Relaxed structures from a DFT study of these cases:
- the reaction Zn(OCH3)* + Cl* + CH3OH(g) → Zn(OCH3)2* + HCl(g) at a top Zn atom (originally bonded to 4 Cl) on δ-ZnCl2(100)
- the reaction Zn(OCH3)2* → Zn vacancy + Zn(OCH3)2(g) at a top Zn atom (originally bonded to 4 Cl) on δ-ZnCl2(100)
- the reaction Zn* + 2 Cl* → Zn vacancy + ZnCl2(g) at a top Zn atom (originally bonded to 4 Cl) on δ-ZnCl2(100)
- the reaction Zn* + 2 Cl* + 2 CH3OH(g) → Zn vacancy + Zn(OCH3)2(g) + 2 HCl(g) at a top Zn atom (originally bonded to 4 Cl) on δ-ZnCl2(100)
- the vacancy left by removing a top Zn atom (originally bonded to 4 Cl) and 2 Cl on δ-ZnCl2(100)
- the etch reaction ZnCl2(s) + 2 CH3OH(g) → Zn(OCH3)2(g) + 2 HCl(g) of bulk ZnCl2 (Pna21)
- a top Zn atom (originally bonded to 4 Cl) carrying 1 OCH3 (the surface has 1 Cl fewer) on δ-ZnCl2(100)
- a top Zn atom (originally bonded to 4 Cl) carrying 2 OCH3 (the surface has 2 Cl fewer) on δ-ZnCl2(100)

They can include metastable forms and reference structures, such as a clean host or a free molecule. Learned potentials proposed many of the starting structures, and made any amorphous part.

A slab (C2Cl46H6O2Zn24), relaxed in r2SCAN+rVV10 with the first 25 atoms held:
80
Lattice="14.2558 0 0 6.3256 12.7756 0 0 0 30" pbc="T T F"
Cl 6.195 4.799 6
Cl 2.006 2.344 6.452
Cl 12.91 4.214 7.251
Cl 17.442 6.959 7.283
Cl 15.6 10.086 7.442
Zn 5.166 5.854 7.519
Cl 10.482 6.869 7.508
Cl 8.412 10.094 7.647
Cl 7.174 0.684 7.755
Zn 14.795 3.113 7.762
Cl 14.066 0.387 8.644
Zn 17.054 8.763 8.643
Zn 15.07 12.024 8.582
Zn 12.102 5.801 8.713
Zn 9.831 8.683 8.748
Cl 10.554 0.621 8.873
Cl 4.771 3.65 9.021
Cl 8.427 3.988 9.052
Cl 6.236 7.026 9.148
Cl 18.858 10.069 9.106
Zn 7.963 11.846 9.054
Zn 6.776 2.445 9.185
Cl 13.71 7.322 9.242
Cl 11.514 10.148 9.256
Cl 3.399 0.429 9.473
Zn 18.572 12.204 9.76
Cl 15.356 3.526 9.917
Zn 3.111 2.536 10.245
Zn 7.901 5.886 10.199
Zn 13.266 9.271 10.376
Cl 11.457 4.609 10.547
Cl 14.697 11.08 10.59
Cl 9.318 7.601 10.701
Cl 16.601 7.758 10.668
Cl 7.433 10.647 10.923
Cl 6.311 1.282 11.102
Cl 18.768 12.621 11.99
Cl 7.199 4.995 12.188
Cl 5.514 8.318 12.311
Cl 10.72 11.526 12.293
Cl 3.593 3.002 12.432
Cl 14.546 5.689 12.38
Cl 9.36 1.731 12.582
Zn 12.359 5.142 12.566
Cl 13.444 9.036 12.634
Zn 17.519 8.254 12.68
Zn 8.533 11.297 12.787
Zn 7.179 1.344 13.204
Cl 1.133 0.403 13.449
Cl 16.565 10.141 13.517
Cl 10.989 6.603 13.638
Cl 12.644 3.194 13.704
Zn 18.273 11.559 13.96
Cl 8.639 9.459 14.149
O 13.317 12.455 14.141
Zn 2.733 1.848 14.206
Zn 10.648 2.333 14.321
Cl 17.416 6.643 14.294
Zn 6.546 8.569 14.294
Zn 11.66 11.506 14.342
Zn 7.627 4.734 14.413
Zn 15.399 5.583 14.475
Zn 12.433 8.165 14.464
Cl 6.336 2.873 14.71
H 15.164 12.651 15.066
O 11.841 9.813 15.27
Cl 5.441 10.335 15.282
C 14.148 12.333 15.301
Cl 11.373 0.459 15.436
Cl 15.92 3.544 15.4
Cl 9.547 4.002 15.447
Cl 3.992 0.392 15.461
Cl 6.867 6.627 15.474
H 14.19 11.286 15.614
Cl 13.947 6.918 15.707
H 7.442 0.169 16.127
H 10.276 9.565 16.63
C 11.352 9.76 16.619
H 11.542 10.71 17.124
H 11.867 8.971 17.172

A slab (C2Cl46H6O2Zn24), relaxed in r2SCAN+rVV10 with the first 25 atoms held:
80
Lattice="14.2558 0 0 6.3256 12.7756 0 0 0 30" pbc="T T F"
Cl 6.195 4.799 6
Cl 2.006 2.344 6.452
Cl 12.91 4.214 7.251
Cl 17.442 6.959 7.283
Cl 15.6 10.086 7.442
Zn 5.166 5.854 7.519
Cl 10.482 6.869 7.508
Cl 8.412 10.094 7.647
Cl 7.174 0.684 7.755
Zn 14.795 3.113 7.762
Cl 14.066 0.387 8.644
Zn 17.054 8.763 8.643
Zn 15.07 12.024 8.582
Zn 12.102 5.801 8.713
Zn 9.831 8.683 8.748
Cl 10.554 0.621 8.873
Cl 4.771 3.65 9.021
Cl 8.427 3.988 9.052
Cl 6.236 7.026 9.148
Cl 18.858 10.069 9.106
Zn 7.963 11.846 9.054
Zn 6.776 2.445 9.185
Cl 13.71 7.322 9.242
Cl 11.514 10.148 9.256
Cl 3.399 0.429 9.473
Zn 18.578 12.207 9.768
Cl 15.343 3.518 9.905
Zn 3.101 2.537 10.22
Zn 7.907 5.89 10.201
Zn 13.256 9.268 10.363
Cl 11.483 4.643 10.594
Cl 16.65 7.663 10.633
Cl 14.692 11.061 10.595
Cl 9.333 7.602 10.704
Cl 7.469 10.676 10.942
Cl 6.324 1.327 11.112
Cl 18.695 12.678 11.997
Cl 7.179 5.108 12.228
Cl 5.6 8.357 12.311
Cl 3.569 3.04 12.391
Cl 14.604 5.499 12.411
Cl 10.784 11.598 12.4
Cl 9.271 2.14 12.527
Cl 13.558 8.721 12.545
Zn 12.381 5.133 12.636
Zn 17.624 8.112 12.619
Zn 8.582 11.327 12.803
Zn 7.114 1.749 13.224
Cl 1.172 0.416 13.482
Cl 16.663 9.967 13.504
H 13.986 11.098 13.457
H 15.175 12.394 13.567
Cl 11.049 6.616 13.748
Cl 12.57 3.223 13.879
Zn 18.197 11.579 13.944
C 14.321 11.937 14.067
O 6.952 0.127 14.235
Zn 2.811 1.855 14.189
Cl 3.297 6.481 14.206
Cl 8.656 9.503 14.172
Zn 6.541 8.705 14.326
Zn 10.521 2.424 14.375
Zn 7.549 4.924 14.482
Zn 15.494 5.528 14.486
Zn 12.549 8.17 14.504
Zn 11.545 12.123 14.486
Cl 6.112 3.151 14.727
H 14.641 11.568 15.045
O 3.958 0.645 15.174
Cl 5.461 10.501 15.274
Cl 11.02 0.418 15.367
Cl 1.742 3.503 15.452
Cl 9.402 4.071 15.539
Cl 6.814 6.792 15.563
Cl 11.878 10.052 15.596
Cl 14.116 6.943 15.698
C 3.987 0.852 16.596
H 4.611 1.715 16.844
H 2.976 1.02 16.973
H 10.717 12.743 17.093

A slab (C2Cl46H6O2Zn24), relaxed in r2SCAN+rVV10 with the first 25 atoms held:
80
Lattice="14.2558 0 0 6.3256 12.7756 0 0 0 30" pbc="T T F"
Cl 6.195 4.799 6
Cl 2.006 2.344 6.452
Cl 12.91 4.214 7.251
Cl 17.442 6.959 7.283
Cl 15.6 10.086 7.442
Zn 5.166 5.854 7.519
Cl 10.482 6.869 7.508
Cl 8.412 10.094 7.647
Cl 7.174 0.684 7.755
Zn 14.795 3.113 7.762
Cl 14.066 0.387 8.644
Zn 17.054 8.763 8.643
Zn 15.07 12.024 8.582
Zn 12.102 5.801 8.713
Zn 9.831 8.683 8.748
Cl 10.554 0.621 8.873
Cl 4.771 3.65 9.021
Cl 8.427 3.988 9.052
Cl 6.236 7.026 9.148
Cl 18.858 10.069 9.106
Zn 7.963 11.846 9.054
Zn 6.776 2.445 9.185
Cl 13.71 7.322 9.242
Cl 11.514 10.148 9.256
Cl 3.399 0.429 9.473
Zn 18.575 12.205 9.769
Cl 15.364 3.533 9.909
Zn 7.903 5.893 10.199
Zn 3.115 2.537 10.272
Zn 13.277 9.257 10.38
Cl 11.433 4.649 10.559
Cl 14.654 11.1 10.594
Cl 9.3 7.629 10.702
Cl 16.587 7.757 10.654
Cl 6.218 1.323 11.12
Cl 7.568 10.817 11.055
H 10.625 11.55 11.12
Cl 18.75 12.661 11.986
C 10.952 11.223 12.099
Cl 7.204 5.033 12.19
H 10.746 10.15 12.212
H 12.03 11.386 12.177
Cl 5.511 8.418 12.274
Cl 14.537 5.647 12.388
Cl 3.457 2.969 12.501
Cl 9.237 1.771 12.6
Zn 12.335 5.177 12.586
Zn 17.528 8.298 12.645
Cl 13.525 8.92 12.626
Zn 8.401 11.545 13.062
O 10.266 11.987 13.093
Zn 7.042 1.517 13.239
Cl 16.541 10.177 13.45
Cl 12.556 3.217 13.714
Cl 10.988 6.663 13.658
Cl 0.882 0.527 13.808
Zn 18.212 11.615 13.963
Cl 17.433 6.676 14.242
Cl 8.555 9.526 14.165
Zn 10.552 2.38 14.321
Zn 6.481 8.649 14.296
O 13.063 12.701 14.274
Zn 2.516 2.022 14.363
Zn 7.572 4.855 14.442
Zn 15.377 5.723 14.487
Zn 12.447 8.207 14.494
Cl 6.21 3.052 14.728
Zn 11.304 12.058 14.698
H 14.567 11.528 15.099
H 8.445 0.498 15.327
Cl 5.336 10.373 15.305
C 14.04 12.463 15.297
Cl 11.235 0.486 15.427
Cl 9.48 4.067 15.448
Cl 15.752 3.729 15.524
Cl 6.782 6.717 15.492
Cl 13.99 7.05 15.745
Cl 11.668 9.966 15.688
Cl 3.771 0.843 15.878
H 13.571 12.406 16.284
